Relaxed structures: F-43m SiC(110) on F-43m ScNiSb(110)

2 cells of SiC(110) on 1 of ScNiSb(110), with [001] along [1-10]; the film is strained by −1.4% and −1.4% in the plane and +0.6% along its normal. The learned potential PET-MAD placed the film on the substrate, for up to three pairs of terminations. DFT then relaxed up to 6 Å on each side of the interface, with the rest of the substrate held and the rest of the film rigid, and the same atoms of each slab alone.

The interface (24 C, 11 Ni, 11 Sb, 11 Sc and 24 Si atoms), relaxed in r2SCAN+rVV10:
81
Lattice="4.2891 0 0 0 6.0657 0 0 0 53.76" pbc="T T F"
Sb 0 3.015 6.66
Sc 0.001 6.031 6.862
Ni 2.144 4.454 6.962
Sb 2.144 0.01 8.942
Sc 2.147 3.027 8.912
Ni 0 1.508 8.957
Sc 0.002 0.001 11.077
Sb 4.288 3.034 11.075
Ni 2.144 4.547 11.077
Sb 2.145 0 13.203
Ni 0 1.516 13.203
Sc 2.145 3.033 13.203
Sc 0 0 15.347
Sb 0 3.033 15.347
Ni 2.145 4.549 15.347
Sb 2.145 0 17.492
Ni 0 1.516 17.492
Sc 2.145 3.033 17.492
Sc 0 0 19.637
Sb 0 3.033 19.637
Ni 2.145 4.549 19.637
Sb 2.145 0 21.781
Ni 0 1.516 21.781
Sc 2.145 3.033 21.781
Sc 0.008 0.008 23.937
Sb 4.286 3.039 23.9
Ni 2.149 4.568 23.924
Ni 0.013 1.517 26.037
Sc 2.125 3.046 25.994
Sb 2.183 0.017 26.108
Sb 4.231 3.185 28.033
Ni 2.13 4.594 28.272
Sc 0.334 0.301 28.43
C 1.534 1.236 30.138
Si 2.588 2.732 30.188
C 1.577 4.262 30.204
Si 2.541 5.792 30.241
Si 0.504 1.255 31.676
C 3.694 2.749 31.692
Si 0.467 4.264 31.661
C 3.729 5.797 31.69
C 1.55 1.243 33.237
Si 2.626 2.758 33.234
C 1.546 4.274 33.215
Si 2.625 5.792 33.231
Si 0.485 1.244 34.775
C 3.695 2.761 34.775
Si 0.486 4.277 34.77
C 3.694 5.792 34.773
C 1.548 1.244 36.319
Si 2.629 2.76 36.32
C 1.548 4.276 36.319
Si 2.629 5.793 36.32
Si 0.485 1.244 37.866
C 3.692 2.76 37.866
Si 0.485 4.277 37.866
C 3.692 5.793 37.866
C 1.548 1.244 39.413
Si 2.629 2.76 39.413
C 1.548 4.276 39.413
Si 2.629 5.793 39.413
Si 0.485 1.244 40.96
C 3.692 2.76 40.959
Si 0.485 4.277 40.96
C 3.692 5.793 40.959
C 1.552 1.242 42.5
Si 2.633 2.759 42.506
C 1.552 4.275 42.5
Si 2.633 5.792 42.506
Si 0.482 1.244 44.026
Si 0.482 4.277 44.026
C 3.689 2.76 44.055
C 3.689 5.793 44.055
C 1.572 1.243 45.598
Si 2.631 2.759 45.641
C 1.572 4.276 45.598
Si 2.631 5.792 45.641
Si 0.264 1.244 46.893
Si 0.264 4.276 46.893
C 3.716 2.758 47.142
C 3.716 5.791 47.142

The strained slab of F-43m SiC(110) alone (24 C and 24 Si atoms), relaxed in r2SCAN+rVV10:
48
Lattice="4.2891 0 0 0 6.0657 0 0 0 30.24" pbc="T T F"
C 1.57 1.276 6.594
C 1.57 4.309 6.595
Si 2.434 2.793 6.841
Si 2.433 5.825 6.841
Si 0.499 1.276 8.103
C 3.727 2.793 8.146
Si 0.499 4.309 8.103
C 3.727 5.826 8.147
C 1.552 1.277 9.697
Si 2.636 2.793 9.719
C 1.552 4.31 9.698
Si 2.635 5.827 9.719
Si 0.501 1.277 11.248
Si 0.501 4.31 11.248
C 3.709 2.794 11.253
C 3.709 5.826 11.253
C 1.56 1.277 12.799
Si 2.642 2.794 12.799
C 1.56 4.31 12.799
Si 2.642 5.827 12.799
Si 0.497 1.277 14.346
C 3.705 2.793 14.346
Si 0.497 4.31 14.346
C 3.705 5.826 14.346
C 1.56 1.277 15.892
Si 2.642 2.794 15.893
C 1.56 4.31 15.892
Si 2.642 5.827 15.893
Si 0.497 1.277 17.439
C 3.705 2.793 17.439
Si 0.497 4.31 17.439
C 3.705 5.826 17.439
C 1.564 1.276 18.979
Si 2.645 2.792 18.986
C 1.564 4.309 18.979
Si 2.645 5.825 18.986
Si 0.494 1.277 20.506
C 3.701 2.794 20.535
Si 0.494 4.31 20.506
C 3.701 5.827 20.535
C 1.585 1.277 22.078
Si 2.644 2.793 22.121
C 1.585 4.309 22.078
Si 2.644 5.825 22.121
Si 0.276 1.277 23.373
Si 0.276 4.31 23.373
C 3.728 2.792 23.622
C 3.728 5.824 23.622
